Relaxed crystal structures

LiMn5O10 (Cm), relaxed in r2SCAN+U:
{"group": "Cm", "cell": {"a": 13.725, "b": 2.863, "c": 9.647, "beta": 94.48}, "sites": [["Li", "2a", 0.3491, 0, 0.7772], ["Mn", "2a", 0.0309, 0, 0.0261], ["Mn", "2a", 0.2007, 0, 0.5533], ["Mn", "2a", 0.8818, 0, 0.5099], ["Mn", "2a", 0.5349, 0, 0.294], ["Mn", "2a", 0.5423, 0, 0.7653], ["O", "2a", 0.098, 0, 0.2013], ["O", "2a", 0.9641, 0, 0.838], ["O", "2a", 0.1164, 0, 0.7047], ["O", "2a", 0.9632, 0, 0.3667], ["O", "2a", 0.3049, 0, 0.4319], ["O", "2a", 0.7826, 0, 0.6476], ["O", "2a", 0.4578, 0, 1.0853], ["O", "2a", 0.6044, 0, -0.0548], ["O", "2a", 0.4469, 0, 0.608], ["O", "2a", 0.6366, 0, 0.463]]}

LiMn5O8 (C2/m), relaxed in r2SCAN+U:
{"group": "C2/m", "cell": {"a": 10.573, "b": 5.793, "c": 5.804, "beta": 124.13}, "sites": [["Li", "2a", 0, 0, 0], ["Mn", "2c", 0, 0, 0.5], ["Mn", "4f", 0.25, 0.25, 0.5], ["Mn", "4i", 0.3907, 0, 0.1535], ["O", "4i", 0.2592, 0, 0.7284], ["O", "4i", 0.243, 0, 0.2746], ["O", "8j", 0.0333, 0.2294, 0.3011]]}

LiMn4O8 (P2/m), relaxed in r2SCAN+U:
{"group": "P2/m", "cell": {"a": 9.113, "b": 2.862, "c": 4.896, "beta": 96.45}, "sites": [["Li", "1f", 0, 0.5, 0.5], ["Mn", "1a", 0, 0, 0], ["Mn", "1g", 0.5, 0, 0.5], ["Mn", "2n", 0.2699, 0.5, 0.9179], ["O", "2n", 0.1122, 0.5, 0.1709], ["O", "2m", 0.1373, 0, 0.7399], ["O", "2n", 0.3862, 0.5, 0.6282], ["O", "2m", 0.3622, 0, 0.1034]]}
